Relaxed structures from a DFT study of a Si vacancy near the interface of Si3N4 on Si(001)

They can include metastable forms and reference structures, such as a clean host or a free molecule. Learned potentials proposed many of the starting structures, and made any amorphous part.

A periodic cell (H18N72Si162, charge +2), relaxed in r2SCAN:
252
Lattice="11.5491 0 0 0 11.5491 0 0.5542 0.4135 28.1478" pbc="T T T"
N 6.873 3.526 0.033
Si 6.568 8.947 0.028
N 11.414 5.019 0.11
N 6.57 10.636 0.131
H 0.091 5.998 0.245
N 4.043 3.932 0.468
N 4.164 0.221 0.579
Si 9.729 0.441 0.81
Si 9.927 4.553 0.976
Si 9.723 8.467 0.964
Si 2.487 3.448 1.138
Si 5.645 3.793 1.207
Si 2.557 11.512 1.235
Si 2.819 7.714 1.321
Si 5.653 11.407 1.41
Si 5.216 7.832 1.535
Si 9.972 2.372 2.234
Si 2.128 5.652 2.333
Si 9.775 6.387 2.383
Si 5.888 5.805 2.497
Si 9.643 10.181 2.508
Si 5.998 1.912 2.573
Si 2.167 9.625 2.572
Si 2.278 1.799 2.705
Si 5.714 9.668 2.929
Si 8.036 2.148 3.727
Si 0.196 6.048 3.702
Si 0.219 2.139 3.797
Si 7.872 6.043 3.769
Si 0.114 9.876 3.777
Si 3.97 5.764 3.873
Si 7.815 9.846 3.963
Si 4.155 1.918 4.053
Si 3.839 9.731 4.218
Si 0.189 4.115 5.117
Si 7.946 4.078 5.11
Si 0.17 0.217 5.202
Si 7.895 0.265 5.236
Si 0.175 7.906 5.154
Si 7.856 7.868 5.249
Si 4.054 3.923 5.285
Si 3.945 7.685 5.303
Si 4.007 0.114 5.496
Si 9.836 4.044 6.522
Si 9.813 0.174 6.603
Si 2.095 4.005 6.578
Si 6.017 3.995 6.555
Si 2.053 7.838 6.641
Si 5.897 7.852 6.609
Si 9.813 7.865 6.56
Si 2.019 0.193 6.691
Si 6.009 0.178 6.688
Si 9.814 2.141 7.921
Si 1.991 5.907 7.945
Si 6.117 5.921 7.876
Si 9.829 5.944 7.909
Si 2.035 2.137 7.995
Si 5.982 2.134 7.99
Si 2.062 9.765 7.984
Si 5.978 9.758 7.987
Si 9.807 9.771 7.957
Si 7.914 2.146 9.319
Si 4.008 2.209 9.282
Si 4.016 9.743 9.297
Si 7.889 9.74 9.346
Si 11.684 2.148 9.354
Si 7.909 5.946 9.352
Si 11.715 5.928 9.38
Si 11.713 9.745 9.358
Si 4.014 0.199 10.603
Si 7.895 0.183 10.605
Si 11.709 0.175 10.628
Si 7.888 4.051 10.724
Si 3.987 4.152 10.662
Si 7.883 7.831 10.75
Si 11.702 4.048 10.756
Si 11.713 7.829 10.758
Si 4.006 7.864 10.765
Si 2.099 0.212 11.949
Si 5.949 0.228 11.912
Si 5.908 4.131 12.02
Si 9.796 11.672 11.971
Si 2.107 4.125 12.084
Si 9.793 4.074 12.11
Si 2.098 7.807 12.136
Si 5.931 7.791 12.105
Si 9.794 7.782 12.128
Si 2.158 2.117 13.335
Si 5.857 2.141 13.291
Si 9.801 2.058 13.268
Si 2.08 9.866 13.326
Si 5.958 9.874 13.263
Si 9.793 9.763 13.357
Si 2.133 5.932 13.632
Si 5.88 5.909 13.587
Si 9.799 5.919 13.608
Si 7.841 2.038 14.514
Si 11.73 2.04 14.581
Si 4.044 10.019 14.574
Si 7.855 9.73 14.669
Si 11.704 9.774 14.713
Si 4.021 2.21 14.788
Si 7.813 5.846 14.936
Si 11.752 5.928 15.006
Si 4.023 5.927 15.137
Si 7.833 11.726 15.899
Si 4.12 8.224 15.982
Si 11.649 11.734 16.005
Si 4.012 0.287 16.117
Si 7.865 3.742 16.079
Si 11.722 3.793 16.1
Si 7.769 7.87 16.15
Si 11.839 7.985 16.253
Si 3.997 3.811 16.588
H 9.602 9.796 17.115
Si 9.678 0.676 17.265
Si 9.799 3.154 17.279
Si 9.739 8.31 17.31
Si 2.36 8.685 17.404
Si 6.029 11.707 17.388
Si 1.992 11.792 17.401
Si 5.908 8.534 17.472
Si 6.176 3.219 17.65
Si 1.812 3.312 17.738
N 6.076 10.14 18.174
N 2.108 10.253 18.255
N 6.283 1.553 18.45
N 1.633 1.643 18.475
N 2.77 7.434 18.545
N 5.655 7.378 18.738
H 6.393 6.684 18.825
N 9.812 3.995 18.864
N 6.656 4.337 18.941
N 1.342 4.528 18.936
H 11.586 7.18 18.898
H 6.791 10.106 18.912
N 4.023 5.098 19.431
Si 4.181 6.832 19.41
N 11.131 9.892 19.43
Si 9.924 11.154 19.396
Si 1.355 7.331 19.544
Si 9.821 8.716 19.618
Si 8.233 4.067 19.669
Si 11.337 4.248 19.758
Si 1.242 10.152 19.795
Si 0.787 1.37 20.049
N 8.748 10.08 20.121
N 10.67 0.882 20.193
Si 6.425 1.685 20.219
Si 5.376 4.302 20.19
Si 2.477 4.892 20.267
H 10.048 1.661 20.385
N 1.635 8.734 20.547
N 7.836 2.618 20.606
N 5.114 2.704 20.696
N 0.516 2.927 20.656
N 1.751 6.332 20.819
N 1.59 11.538 20.808
H 4.009 10.252 20.872
N 9.3 7.761 20.983
N 8.402 5.047 21.081
H 6.122 8.645 21.061
N 4.163 7.174 21.182
N 10.959 5.066 21.265
N 6.001 0.56 21.503
Si 2.586 7.728 21.53
H 6.527 5.795 21.604
Si 8.35 9.215 21.602
N 5.789 5.105 21.665
Si 9.603 6.149 21.679
N 6.626 9.217 21.738
N 3.1 4.375 21.814
N 3.993 10.395 21.884
Si 11.257 3.485 22.044
Si 8.309 3.586 21.99
Si 4.893 1.795 22.154
Si 4.293 5.705 22.215
Si 2.66 11.474 22.231
Si 5.706 10.571 22.291
N 3.178 1.575 22.361
N 9.793 2.77 22.376
H 11.602 8.769 22.492
Si 2.513 3.106 22.836
H 11.039 11.555 22.804
N 11.315 7.969 23.046
N 2.419 8.077 23.116
N 0.828 3.039 23.218
N 8.972 9.537 23.231
N 9.295 6.416 23.414
N 8.001 3.806 23.703
N 5.449 2.032 23.815
Si 9.825 8.081 23.827
N 2.105 10.837 23.808
N 10.901 11.518 23.814
N 8.23 0.94 23.857
Si 9.112 2.41 23.898
N 4.224 5.946 23.92
Si 1.111 7.426 23.931
N 6.059 10.822 24.003
N 1.362 5.783 24.091
H 4.444 7.92 24.247
Si 9.236 11.078 24.175
Si 2.677 9.245 24.317
Si 6.596 0.881 24.441
N 3.087 3.525 24.378
H 0.596 5.269 24.514
Si 8.395 5.326 24.472
Si 2.829 5.2 24.746
N 4.308 8.821 24.698
Si 11.989 2.739 24.84
Si 0.807 11.534 24.775
N 7.048 6.3 24.888
Si 5.501 5.637 25.018
N 10.281 2.506 25.073
Si 4.474 2.794 25.067
N 1.414 8.428 25.328
Si 5.564 9.77 25.285
N 1.298 1.48 25.538
N 10.106 8.39 25.555
N 5.246 4.135 25.794
N 11.949 4.077 25.909
N 8.824 10.836 25.859
N 9.119 4.889 26.009
N 6.591 1.006 26.192
Si 10.307 3.723 26.243
N 11.897 10.707 26.152
N 3.934 1.728 26.318
N 6.995 8.837 26.29
Si 11.672 9.027 26.258
Si 6.775 7.071 26.444
Si 8.833 9.221 26.352
N 2.817 5.332 26.491
N 4.767 10.574 26.533
N 5.199 6.517 26.575
Si 2.314 1.712 26.936
Si 5.048 0.632 26.998
H 4.035 10.041 26.983
Si 8.014 11.932 27.028
Si 4.447 5.06 27.068
Si 1.422 4.57 27.16
H 10.236 3.26 27.63
Si 8.588 5.083 27.674
N 7.79 6.58 27.701
Si 12.015 11.058 27.825
N 9.05 1.307 27.924
N 2.061 3.174 27.944
H 2.984 8.311 28.041
N 11.617 9.236 28.034
N 2.042 11.88 28.002
H 7.76 2.97 28.117
H 8.394 7.309 28.072
N 8.853 8.998 28.067

A periodic cell (H18N72Si162, charge +4), relaxed in r2SCAN:
252
Lattice="11.5491 0 0 0 11.5491 0 0.5542 0.4135 28.1478" pbc="T T T"
N 6.877 3.535 0.034
Si 6.565 8.955 0.016
N 11.432 5.009 0.129
N 6.587 10.646 0.14
H 0.067 6.004 0.206
N 4.044 3.923 0.47
N 4.167 0.221 0.583
Si 9.75 0.448 0.785
Si 9.722 8.469 0.937
Si 9.934 4.546 0.963
Si 2.491 3.434 1.13
Si 5.646 3.794 1.208
Si 2.561 11.516 1.233
Si 2.819 7.721 1.314
Si 5.656 11.408 1.41
Si 5.217 7.836 1.527
Si 9.973 2.361 2.241
Si 2.131 5.662 2.336
Si 9.771 6.394 2.389
Si 5.884 5.81 2.494
Si 9.658 10.145 2.532
Si 6 1.915 2.577
Si 2.173 9.624 2.58
Si 2.276 1.802 2.718
Si 5.716 9.661 2.931
Si 8.035 2.149 3.731
Si 0.195 6.038 3.693
Si 0.218 2.136 3.801
Si 7.869 6.045 3.762
Si 0.123 9.865 3.788
Si 3.971 5.765 3.877
Si 7.814 9.849 3.963
Si 4.158 1.922 4.056
Si 3.841 9.734 4.223
Si 0.187 4.114 5.123
Si 7.952 4.081 5.114
Si 0.167 0.216 5.209
Si 7.899 0.266 5.24
Si 0.174 7.899 5.166
Si 4.054 3.926 5.293
Si 3.95 7.682 5.31
Si 7.86 7.866 5.251
Si 4.008 0.114 5.501
Si 9.838 4.046 6.526
Si 9.812 0.174 6.606
Si 2.092 4.006 6.581
Si 6.022 4.001 6.558
Si 2.049 7.83 6.648
Si 5.907 7.855 6.609
Si 9.811 7.861 6.563
Si 2.015 0.192 6.69
Si 6.013 0.181 6.686
Si 9.814 2.14 7.926
Si 6.138 5.925 7.874
Si 9.829 5.944 7.921
Si 2.03 2.135 7.992
Si 5.986 2.133 7.99
Si 1.983 5.903 7.956
Si 2.058 9.767 7.984
Si 5.982 9.761 7.987
Si 9.809 9.773 7.961
Si 7.915 2.143 9.322
Si 4.006 2.195 9.267
Si 4.016 9.749 9.285
Si 7.892 9.739 9.348
Si 11.682 2.147 9.356
Si 7.916 5.944 9.371
Si 11.708 5.931 9.399
Si 11.708 9.746 9.362
Si 4.013 0.196 10.594
Si 7.896 0.181 10.607
Si 11.71 0.178 10.631
Si 7.886 4.042 10.73
Si 3.977 4.109 10.67
Si 11.695 4.043 10.76
Si 7.887 7.835 10.756
Si 11.714 7.837 10.765
Si 4.008 7.892 10.766
Si 2.103 0.211 11.947
Si 5.943 0.224 11.908
Si 5.901 4.133 12.017
Si 9.796 11.672 11.978
Si 2.1 4.125 12.084
Si 9.787 4.072 12.119
Si 2.101 7.804 12.136
Si 5.93 7.786 12.101
Si 9.797 7.785 12.137
Si 2.159 2.116 13.328
Si 5.851 2.136 13.282
Si 9.8 2.056 13.277
Si 2.079 9.867 13.321
Si 5.958 9.87 13.256
Si 9.795 9.768 13.362
Si 2.134 5.932 13.63
Si 5.875 5.907 13.584
Si 9.799 5.92 13.61
Si 7.824 2.038 14.518
Si 11.74 2.044 14.584
Si 4.045 10.012 14.575
Si 7.846 9.726 14.668
Si 11.714 9.773 14.717
Si 4.018 2.218 14.789
Si 7.807 5.845 14.933
Si 11.757 5.927 15.005
Si 4.022 5.921 15.136
Si 7.841 11.721 15.893
Si 4.12 8.213 15.974
Si 11.644 11.737 15.997
Si 4.015 0.289 16.099
Si 7.866 3.745 16.079
Si 11.723 3.797 16.098
Si 7.774 7.868 16.143
Si 11.837 7.983 16.251
Si 3.997 3.816 16.59
H 9.599 9.799 17.103
Si 9.68 0.68 17.273
Si 9.8 3.159 17.281
Si 9.739 8.315 17.313
Si 2.365 8.682 17.405
Si 6.026 11.707 17.397
Si 1.996 11.793 17.407
Si 5.908 8.525 17.47
Si 6.177 3.222 17.652
Si 1.811 3.316 17.741
N 6.071 10.135 18.162
N 2.097 10.252 18.245
N 6.287 1.55 18.445
N 1.625 1.643 18.466
N 2.772 7.434 18.542
N 5.657 7.373 18.733
H 6.393 6.678 18.822
N 9.813 3.996 18.862
N 6.657 4.336 18.939
N 1.342 4.529 18.935
H 11.589 7.181 18.891
H 6.722 10.098 18.956
N 4.023 5.095 19.427
Si 4.182 6.829 19.41
N 11.128 9.895 19.428
Si 9.921 11.155 19.407
Si 1.355 7.33 19.544
Si 9.817 8.719 19.622
Si 8.234 4.069 19.67
Si 11.338 4.25 19.759
Si 1.239 10.152 19.799
Si 0.785 1.371 20.055
N 8.745 10.083 20.124
N 10.668 0.888 20.193
Si 6.431 1.684 20.225
Si 5.375 4.3 20.191
Si 2.479 4.89 20.269
H 10.046 1.663 20.396
N 1.637 8.734 20.544
N 7.84 2.617 20.605
N 5.114 2.7 20.69
N 0.52 2.929 20.658
N 1.755 6.332 20.817
N 1.592 11.539 20.804
H 4.007 10.245 20.874
N 9.296 7.761 20.981
N 8.402 5.047 21.08
H 6.104 8.609 21.105
N 4.167 7.174 21.179
N 10.96 5.068 21.265
N 6.002 0.558 21.504
Si 2.59 7.729 21.528
H 6.531 5.79 21.602
Si 8.344 9.213 21.602
N 5.79 5.101 21.665
Si 9.603 6.151 21.677
N 6.621 9.215 21.741
N 3.103 4.374 21.815
N 3.992 10.394 21.885
Si 11.257 3.489 22.046
Si 8.309 3.588 21.991
Si 4.89 1.794 22.151
Si 4.296 5.705 22.216
Si 2.661 11.475 22.231
Si 5.704 10.57 22.292
N 3.176 1.576 22.361
N 9.793 2.773 22.38
H 11.604 8.769 22.485
Si 2.512 3.106 22.838
H 11.039 11.563 22.801
N 11.316 7.97 23.04
N 2.423 8.076 23.114
N 0.826 3.041 23.222
N 8.971 9.539 23.23
N 9.294 6.419 23.411
N 8 3.81 23.705
N 5.449 2.034 23.813
Si 9.826 8.082 23.819
N 2.105 10.838 23.807
N 10.9 11.525 23.811
N 8.23 0.943 23.855
Si 9.111 2.413 23.9
N 4.225 5.946 23.921
Si 1.111 7.424 23.923
N 6.056 10.825 24.005
N 1.363 5.783 24.089
Si 9.236 11.081 24.166
H 4.442 7.922 24.254
Si 2.676 9.245 24.313
Si 6.596 0.883 24.436
N 3.085 3.524 24.381
H 0.592 5.267 24.497
Si 8.393 5.333 24.466
Si 2.83 5.2 24.743
N 4.305 8.823 24.705
Si 11.986 2.738 24.843
Si 0.807 11.535 24.767
N 7.048 6.305 24.891
Si 5.502 5.637 25.018
N 10.275 2.509 25.082
Si 4.475 2.795 25.063
N 1.414 8.425 25.323
Si 5.562 9.773 25.283
N 1.294 1.479 25.54
N 10.106 8.389 25.552
N 5.25 4.134 25.796
N 11.948 4.077 25.916
N 8.828 10.838 25.855
N 9.119 4.9 26.01
N 11.898 10.705 26.146
N 6.594 1.008 26.192
Si 10.305 3.733 26.241
Si 11.67 9.024 26.243
N 3.936 1.726 26.317
N 6.996 8.842 26.291
Si 8.832 9.223 26.34
Si 6.772 7.075 26.444
N 2.82 5.33 26.492
N 4.781 10.57 26.549
N 5.2 6.516 26.582
Si 2.316 1.709 26.927
Si 5.051 0.634 26.995
H 4.029 10.045 26.975
Si 8.018 11.931 27.015
Si 4.45 5.057 27.065
Si 1.43 4.564 27.158
H 10.228 3.296 27.646
Si 8.581 5.097 27.664
N 7.786 6.59 27.709
Si 12.031 11.045 27.814
N 9.064 1.303 27.916
N 2.063 3.168 27.944
H 2.978 8.316 28.036
N 11.623 9.232 28.03
N 2.044 11.88 28.005
H 7.741 2.977 28.085
H 8.397 7.318 28.069
N 8.854 9.006 28.061

A periodic cell (H18N72Si162, charge -2), relaxed in r2SCAN:
252
Lattice="11.5491 0 0 0 11.5491 0 0.5542 0.4135 28.1478" pbc="T T T"
N 6.857 3.532 0.029
N 11.395 5.029 0.075
Si 6.564 8.955 0.058
N 6.559 10.645 0.121
H 0.136 5.971 0.31
N 4.04 3.933 0.466
N 4.162 0.232 0.57
Si 9.713 0.473 0.804
Si 9.922 4.554 0.975
Si 9.718 8.47 0.978
Si 2.479 3.466 1.153
Si 5.643 3.803 1.225
Si 2.552 11.531 1.243
Si 2.815 7.738 1.342
Si 5.651 11.428 1.418
Si 5.213 7.841 1.561
Si 9.964 2.385 2.246
Si 2.126 5.671 2.355
Si 9.767 6.374 2.373
Si 5.886 5.81 2.52
Si 9.626 10.228 2.461
Si 5.992 1.929 2.599
Si 2.164 9.658 2.583
Si 2.265 1.816 2.719
Si 5.721 9.695 2.935
Si 0.176 6.043 3.708
Si 0.205 2.167 3.823
Si 8.028 2.179 3.765
Si 7.88 6.034 3.778
Si 0.085 9.919 3.752
Si 3.966 5.778 3.9
Si 7.839 9.88 3.942
Si 4.142 1.944 4.079
Si 3.843 9.759 4.227
Si 0.132 7.948 5.09
Si 0.162 0.234 5.22
Si 0.206 4.121 5.173
Si 7.903 4.09 5.181
Si 7.89 7.903 5.191
Si 7.898 0.278 5.255
Si 4.044 3.944 5.332
Si 3.948 7.719 5.314
Si 4.005 0.137 5.52
Si 1.964 7.881 6.54
Si 5.986 7.866 6.524
Si 9.811 7.87 6.55
Si 9.811 0.183 6.644
Si 5.975 4.054 6.649
Si 9.828 4.058 6.551
Si 2.012 0.244 6.714
Si 6.014 0.223 6.71
Si 2.101 4.059 6.653
Si 9.815 5.963 7.943
Si 5.981 9.747 7.929
Si 2.059 9.764 7.933
Si 9.812 2.158 7.973
Si 2.076 6.045 7.971
Si 5.946 6.037 7.973
Si 9.807 9.752 7.99
Si 5.905 2.143 8.061
Si 2.111 2.156 8.07
Si 4.01 6.796 9.15
Si 4.019 9.384 9.188
Si 7.88 2.162 9.348
Si 7.884 5.962 9.311
Si 11.719 5.95 9.338
Si 11.716 2.164 9.382
Si 0.193 9.714 9.375
Si 7.858 9.706 9.361
Si 4.009 2.11 9.49
Si 4.013 11.496 10.495
Si 7.868 0.166 10.609
Si 11.733 0.16 10.635
Si 7.835 4.097 10.742
Si 0.212 4.095 10.768
Si 0.22 7.783 10.801
Si 7.822 7.78 10.791
Si 4.007 6.056 11.346
Si 2.151 11.692 11.931
Si 5.895 11.707 11.893
Si 5.787 4.263 11.976
Si 9.795 11.657 11.959
Si 9.799 4.081 12.076
Si 2.216 4.268 12.055
Si 9.791 7.767 12.116
Si 2.187 7.619 12.186
Si 5.837 7.607 12.159
Si 9.801 2.061 13.245
Si 2.208 2.167 13.223
Si 5.809 2.188 13.178
Si 5.927 9.764 13.218
Si 2.116 9.754 13.279
Si 9.793 9.742 13.355
Si 9.802 5.904 13.627
Si 5.996 5.841 13.729
Si 2.017 5.875 13.784
Si 7.796 2.034 14.446
Si 11.774 2.038 14.515
Si 7.826 9.698 14.636
Si 4.046 9.987 14.568
Si 4.023 2.196 14.748
Si 11.739 9.739 14.678
Si 7.882 5.814 15.049
Si 11.683 5.904 15.124
Si 4.024 5.897 15.154
Si 7.818 11.715 15.857
Si 4.119 8.199 15.989
Si 11.675 11.719 15.957
Si 4.012 0.278 16.091
Si 7.891 3.682 16.09
Si 11.697 3.738 16.111
Si 7.784 7.871 16.177
Si 11.814 7.993 16.285
Si 3.998 3.787 16.563
Si 9.684 0.621 17.23
H 9.58 9.836 17.202
Si 9.8 3.066 17.291
Si 9.73 8.345 17.327
Si 2.355 8.678 17.401
Si 6.025 11.696 17.364
Si 1.996 11.78 17.384
Si 5.907 8.529 17.472
Si 6.172 3.2 17.632
Si 1.816 3.294 17.723
N 6.074 10.137 18.18
N 2.112 10.249 18.269
N 6.282 1.532 18.455
N 1.634 1.626 18.483
N 2.776 7.436 18.568
H 6.393 6.68 18.828
N 5.667 7.389 18.773
N 9.813 3.955 18.874
N 6.657 4.322 18.942
N 1.347 4.516 18.942
H 11.58 7.176 18.92
H 6.825 10.11 18.879
N 4.027 5.102 19.445
Si 4.187 6.835 19.414
Si 9.927 11.147 19.376
Si 1.357 7.332 19.547
N 11.135 9.885 19.463
Si 9.826 8.709 19.623
Si 8.234 4.049 19.659
Si 11.339 4.232 19.747
Si 1.248 10.146 19.795
Si 0.785 1.358 20.036
N 8.752 10.076 20.132
N 10.667 0.868 20.2
Si 6.419 1.674 20.203
Si 5.381 4.296 20.179
H 10.049 1.658 20.345
Si 2.476 4.892 20.26
N 7.827 2.606 20.613
N 1.634 8.732 20.565
N 5.111 2.699 20.695
N 0.512 2.913 20.655
N 1.749 6.328 20.826
N 1.588 11.532 20.818
H 4.004 10.239 20.875
N 9.3 7.755 20.998
H 6.146 8.682 21.013
N 8.4 5.036 21.078
N 4.162 7.168 21.197
N 10.958 5.057 21.262
N 5.997 0.556 21.504
Si 2.583 7.718 21.536
H 6.526 5.784 21.603
Si 8.356 9.216 21.6
N 5.79 5.091 21.666
Si 9.6 6.139 21.677
N 6.628 9.214 21.739
N 3.096 4.37 21.813
N 3.993 10.391 21.886
Si 11.255 3.477 22.035
Si 8.305 3.577 21.985
Si 4.894 1.792 22.149
Si 4.294 5.697 22.209
Si 2.656 11.47 22.227
Si 5.706 10.569 22.289
N 3.18 1.57 22.365
N 9.791 2.768 22.378
H 11.6 8.748 22.475
Si 2.511 3.103 22.831
H 11.032 11.559 22.799
N 11.315 7.969 23.058
N 2.418 8.075 23.124
N 0.827 3.038 23.213
N 8.968 9.533 23.236
N 9.296 6.406 23.417
N 7.998 3.799 23.701
N 5.449 2.031 23.811
Si 9.822 8.077 23.831
N 2.106 10.836 23.809
N 10.899 11.515 23.81
N 8.229 0.937 23.855
Si 9.113 2.408 23.898
N 4.226 5.94 23.916
Si 1.111 7.429 23.941
N 6.057 10.818 24.001
N 1.363 5.786 24.094
H 4.444 7.921 24.24
Si 9.235 11.073 24.179
Si 2.675 9.245 24.322
Si 6.594 0.877 24.44
N 3.087 3.524 24.372
H 0.602 5.269 24.525
Si 8.396 5.315 24.476
Si 2.832 5.198 24.744
N 4.309 8.819 24.696
Si 11.991 2.74 24.836
Si 0.807 11.536 24.774
N 7.048 6.292 24.884
Si 5.5 5.633 25.019
N 10.284 2.504 25.067
Si 4.472 2.79 25.065
N 1.411 8.432 25.335
Si 5.567 9.766 25.289
N 1.301 1.483 25.529
N 10.101 8.393 25.556
N 5.244 4.132 25.79
N 11.951 4.079 25.898
N 8.815 10.833 25.856
N 9.115 4.87 26.009
N 11.895 10.715 26.148
N 6.583 1.007 26.183
N 3.931 1.725 26.307
Si 10.312 3.713 26.25
N 6.986 8.836 26.276
Si 11.667 9.037 26.269
Si 6.774 7.073 26.442
Si 8.821 9.221 26.358
N 2.82 5.334 26.483
N 4.755 10.578 26.52
N 5.199 6.512 26.568
Si 2.314 1.715 26.939
Si 5.045 0.632 27.002
H 4.055 10.033 27.006
Si 8.009 11.94 27.032
Si 4.447 5.056 27.074
Si 1.421 4.572 27.157
H 10.279 3.245 27.632
Si 8.587 5.077 27.681
N 7.803 6.581 27.679
Si 12.001 11.085 27.829
N 9.041 1.339 27.89
N 2.065 3.18 27.933
N 11.603 9.251 28.03
N 2.046 11.884 27.992
H 7.752 2.978 28.128
H 8.384 7.31 28.08
H 2.998 8.334 28.055
N 8.843 9 28.065
